Relaxed structures: P21/c LaTaO4(001) on R3m MoS2(0001)

2 cells of LaTaO4(001) on 10 of MoS2(0001), with [010] along [10-10]; the film is strained by +4.3% and −1.0% in the plane and −0.4% along its normal. The learned potential PET-MAD placed the film on the substrate, for up to three pairs of terminations. DFT then relaxed up to 6 Å on each side of the interface, with the rest of the substrate held and the rest of the film rigid, and the same atoms of each slab alone.

The interface (20 La, 40 Mo, 80 O, 80 S and 20 Ta atoms), relaxed in r2SCAN+rVV10:
240
Lattice="0 5.5037 0 -15.8878 0 0 0 0 56" pbc="T T F"
S -14.301 0.926 6.893
S -11.123 0.926 6.893
S -7.946 0.926 6.893
S -4.768 0.926 6.893
S -1.591 0.926 6.893
S -12.712 3.678 6.893
S -9.535 3.678 6.893
S -6.357 3.678 6.893
S -3.18 3.678 6.893
S -0.002 3.678 6.893
Mo -12.713 0.008 8.447
Mo -9.535 0.008 8.447
Mo -6.358 0.008 8.447
Mo -3.18 0.008 8.447
Mo -0.003 0.008 8.447
Mo -14.302 2.76 8.447
Mo -11.124 2.76 8.447
Mo -7.946 2.76 8.447
Mo -4.769 2.76 8.447
Mo -1.591 2.76 8.447
S -14.301 0.927 10.001
S -11.123 0.927 10.001
S -7.946 0.927 10.001
S -4.768 0.927 10.001
S -1.591 0.927 10.001
S -12.712 3.679 10.001
S -9.535 3.679 10.001
S -6.357 3.679 10.001
S -3.179 3.679 10.001
S -0.002 3.679 10.001
S -12.71 0 13.036
S -9.533 0 13.036
S -6.355 0 13.036
S -3.178 0 13.036
S 0 0 13.036
S -14.299 2.752 13.036
S -11.121 2.752 13.036
S -7.944 2.752 13.036
S -4.766 2.752 13.036
S -1.589 2.752 13.036
Mo -12.71 1.835 14.59
Mo -9.533 1.835 14.59
Mo -6.355 1.835 14.59
Mo -3.178 1.835 14.59
Mo 0 1.835 14.59
Mo -14.299 4.586 14.59
Mo -11.121 4.586 14.59
Mo -7.944 4.586 14.59
Mo -4.766 4.586 14.59
Mo -1.589 4.586 14.59
S -12.71 0 16.145
S -9.533 0 16.145
S -6.355 0 16.145
S -3.178 0 16.145
S 0 0 16.145
S -14.299 2.752 16.145
S -11.121 2.752 16.145
S -7.944 2.752 16.145
S -4.766 2.752 16.145
S -1.589 2.752 16.145
S -12.71 1.835 19.239
S -9.533 1.835 19.239
S -6.355 1.835 19.239
S -3.178 1.835 19.239
S 0 1.835 19.239
S -14.299 4.586 19.239
S -11.121 4.586 19.239
S -7.944 4.586 19.239
S -4.766 4.586 19.239
S -1.589 4.586 19.239
Mo -14.299 0.917 20.793
Mo -11.121 0.917 20.793
Mo -7.944 0.917 20.793
Mo -4.766 0.917 20.793
Mo -1.589 0.917 20.793
Mo -12.71 3.669 20.793
Mo -9.533 3.669 20.793
Mo -6.355 3.669 20.793
Mo -3.178 3.669 20.793
Mo 0 3.669 20.793
S -12.71 1.835 22.348
S -9.533 1.835 22.348
S -6.355 1.835 22.348
S -3.178 1.835 22.348
S 0 1.835 22.348
S -14.299 4.586 22.348
S -11.121 4.586 22.348
S -7.944 4.586 22.348
S -4.766 4.586 22.348
S -1.589 4.586 22.348
S -14.289 0.913 25.427
S -11.132 0.916 25.404
S -7.932 0.912 25.381
S -4.74 0.908 25.402
S -1.579 0.905 25.42
S -3.16 3.647 25.417
S -15.878 3.654 25.426
S -12.708 3.662 25.419
S -9.54 3.665 25.383
S -6.33 3.656 25.386
Mo -7.938 2.764 26.928
Mo -9.535 5.498 26.93
Mo -6.333 5.487 26.933
Mo -11.111 2.748 26.965
Mo -4.756 2.738 26.966
Mo -1.581 2.738 26.985
Mo -14.285 2.751 26.984
Mo -15.88 5.49 26.967
Mo -12.696 5.489 26.975
Mo -3.171 5.477 26.965
S -7.929 0.923 28.441
S -14.284 0.908 28.526
S -11.101 0.909 28.524
S -4.761 0.895 28.519
S -1.595 0.888 28.517
S -3.176 3.648 28.538
S -15.879 3.663 28.538
S -12.684 3.657 28.535
S -9.514 3.682 28.5
S -6.361 3.661 28.503
O -9.164 2.213 31.024
O -1.152 2.307 31.027
La -15.814 0.235 31.4
La -7.861 0.216 31.449
O -13.53 4.27 31.544
O -5.559 4.271 31.555
O -13.809 1.248 31.938
O -5.87 1.255 31.944
O -10.623 4.551 31.989
O -2.661 4.595 31.99
Ta -4.359 0.004 32.292
Ta -12.315 5.487 32.293
O -11.369 1.723 32.739
O -3.415 1.757 32.695
Ta -9.772 2.798 32.679
Ta -1.811 2.831 32.678
O -8.203 4.109 33.064
O -0.249 4.151 33.062
O -8.457 1.464 33.379
O -0.514 1.479 33.364
La -14.158 2.907 33.542
La -6.194 2.914 33.551
O -12.637 4.905 34.019
O -4.678 4.925 34.02
O -10.16 3.202 34.776
O -2.208 3.208 34.773
La -8.91 5.352 35.11
La -0.952 5.364 35.107
O -14.176 1.391 35.377
O -6.221 1.4 35.381
O -14.711 4.289 35.68
O -6.764 4.295 35.675
O -11.364 0.898 36.004
O -3.417 0.901 36.005
Ta -13.065 5.446 35.962
Ta -5.117 5.449 35.964
Ta -10.594 2.693 36.646
Ta -2.65 2.693 36.646
O -12.268 3.71 36.567
O -4.324 3.71 36.567
O -8.956 1.491 36.871
O -1.012 1.491 36.871
O -9.385 4.099 37.145
O -1.442 4.099 37.145
La -14.844 2.625 37.415
La -6.9 2.625 37.415
O -13.499 0.486 37.775
O -5.556 0.486 37.775
O -10.961 2.296 38.57
O -3.017 2.296 38.57
La -9.613 0.165 38.928
La -1.669 0.165 38.928
O -15.089 4.195 39.197
O -7.145 4.195 39.197
O -15.503 1.302 39.468
O -7.559 1.302 39.468
Ta -13.868 0.093 39.693
Ta -5.924 0.093 39.693
O -12.199 4.576 39.779
O -4.255 4.576 39.779
O -13.093 1.84 40.372
O -5.149 1.84 40.372
Ta -11.419 2.832 40.451
Ta -3.475 2.832 40.451
O -9.779 4.043 40.677
O -1.835 4.043 40.677
O -10.169 1.442 40.953
O -2.225 1.442 40.953
La -15.663 2.93 41.226
La -7.719 2.93 41.226
O -14.295 5.039 41.581
O -6.351 5.039 41.581
O -11.781 3.247 42.372
O -3.837 3.247 42.372
La -10.418 5.361 42.727
La -2.474 5.361 42.727
O -7.943 1.351 43.004
O 0.001 1.351 43.004
O -8.359 4.254 43.274
O -0.415 4.254 43.274
Ta -14.651 5.454 43.499
Ta -6.708 5.454 43.499
O -12.977 0.943 43.583
O -5.033 0.943 43.583
Ta -12.195 2.699 44.18
Ta -4.252 2.699 44.18
O -13.9 3.659 44.155
O -5.956 3.659 44.155
O -10.556 1.541 44.462
O -2.612 1.541 44.462
O -11.093 4.147 44.76
O -3.149 4.147 44.76
La -8.404 2.606 45.039
La -0.46 2.606 45.039
O -15.114 0.455 45.37
O -7.17 0.455 45.37
O -12.626 2.155 46.117
O -4.682 2.155 46.117
La -11.116 0.161 46.594
La -3.172 0.161 46.594
O -8.855 4.209 46.795
O -0.912 4.209 46.795
O -9.137 1.394 47.093
O -1.193 1.394 47.093
Ta -15.501 0.074 47.485
Ta -7.557 0.074 47.485
O -13.906 4.503 47.454
O -5.962 4.503 47.454
Ta -12.944 2.746 47.84
Ta -5 2.746 47.84
O -14.653 1.84 48.139
O -6.709 1.84 48.139
O -11.429 3.991 48.175
O -3.485 3.991 48.175
O -11.769 1.519 48.61
O -3.825 1.519 48.61
La -9.422 2.995 48.72
La -1.478 2.995 48.72
O -8.209 5.035 49.133
O -0.265 5.035 49.133

The strained slab of P21/c LaTaO4(001) alone (20 La, 80 O and 20 Ta atoms), relaxed in r2SCAN+rVV10:
120
Lattice="0 5.5037 0 -15.8878 0 0 0 0 32" pbc="T T F"
O -9.127 2.247 6.941
O -1.183 2.247 6.941
La -15.807 0.25 7.359
La -7.864 0.25 7.359
O -13.508 4.278 7.482
O -5.564 4.277 7.482
O -13.81 1.253 7.877
O -5.866 1.253 7.877
O -10.607 4.579 7.931
O -2.664 4.578 7.931
Ta -12.305 5.496 8.235
Ta -4.361 5.496 8.235
Ta -9.757 2.816 8.592
Ta -1.813 2.816 8.592
O -11.356 1.743 8.651
O -3.412 1.743 8.65
O -8.191 4.139 8.977
O -0.247 4.139 8.977
O -8.448 1.474 9.293
O -0.504 1.474 9.293
La -14.143 2.918 9.481
La -6.199 2.918 9.481
O -12.627 4.912 9.958
O -4.683 4.912 9.958
O -10.144 3.204 10.704
O -2.2 3.204 10.704
La -8.907 5.359 11.039
La -0.964 5.359 11.038
O -14.163 1.403 11.309
O -6.22 1.402 11.309
O -14.711 4.299 11.608
O -6.767 4.298 11.608
O -11.359 0.901 11.937
O -3.416 0.901 11.937
Ta -13.062 5.451 11.899
Ta -5.118 5.451 11.899
O -12.266 3.712 12.499
O -4.322 3.712 12.499
Ta -10.591 2.695 12.578
Ta -2.648 2.695 12.578
O -8.954 1.494 12.803
O -1.01 1.494 12.803
O -9.383 4.102 13.077
O -1.439 4.102 13.077
La -14.842 2.628 13.347
La -6.898 2.628 13.347
O -13.497 0.488 13.707
O -5.553 0.488 13.707
O -10.959 2.298 14.502
O -3.015 2.298 14.502
La -9.611 0.168 14.86
La -1.667 0.168 14.86
O -15.087 4.198 15.129
O -7.143 4.198 15.129
O -15.501 1.304 15.4
O -7.557 1.304 15.4
Ta -13.866 0.096 15.624
Ta -5.922 0.096 15.624
O -12.197 4.579 15.711
O -4.253 4.579 15.711
O -13.091 1.843 16.304
O -5.147 1.843 16.304
Ta -11.417 2.835 16.383
Ta -3.473 2.835 16.383
O -9.777 4.046 16.609
O -1.833 4.046 16.609
O -10.167 1.445 16.885
O -2.223 1.445 16.885
La -15.661 2.933 17.158
La -7.717 2.933 17.158
O -14.293 5.041 17.513
O -6.349 5.041 17.513
O -11.779 3.249 18.304
O -3.835 3.249 18.304
La -10.415 5.364 18.658
La -2.472 5.364 18.658
O -15.885 1.354 18.936
O -7.941 1.354 18.936
O -8.357 4.257 19.206
O -0.413 4.257 19.206
Ta -14.649 5.456 19.431
Ta -6.705 5.456 19.431
O -12.975 0.945 19.515
O -5.031 0.945 19.515
Ta -12.193 2.702 20.111
Ta -4.249 2.702 20.111
O -13.898 3.662 20.087
O -5.954 3.662 20.087
O -10.554 1.544 20.394
O -2.61 1.544 20.394
O -11.091 4.15 20.692
O -3.147 4.15 20.692
La -8.402 2.609 20.971
La -0.458 2.609 20.971
O -15.112 0.458 21.302
O -7.168 0.458 21.302
O -12.624 2.158 22.048
O -4.68 2.158 22.048
La -11.114 0.164 22.526
La -3.17 0.164 22.526
O -8.853 4.211 22.727
O -0.909 4.211 22.727
O -9.135 1.396 23.024
O -1.191 1.396 23.024
Ta -15.499 0.077 23.417
Ta -7.555 0.077 23.417
O -13.903 4.506 23.386
O -5.96 4.506 23.386
Ta -12.941 2.749 23.772
Ta -4.998 2.749 23.772
O -14.651 1.843 24.07
O -6.707 1.843 24.07
O -11.427 3.993 24.107
O -3.483 3.993 24.107
O -11.767 1.522 24.542
O -3.823 1.522 24.542
La -9.42 2.997 24.652
La -1.476 2.997 24.652
O -8.207 5.037 25.065
O -0.263 5.037 25.065
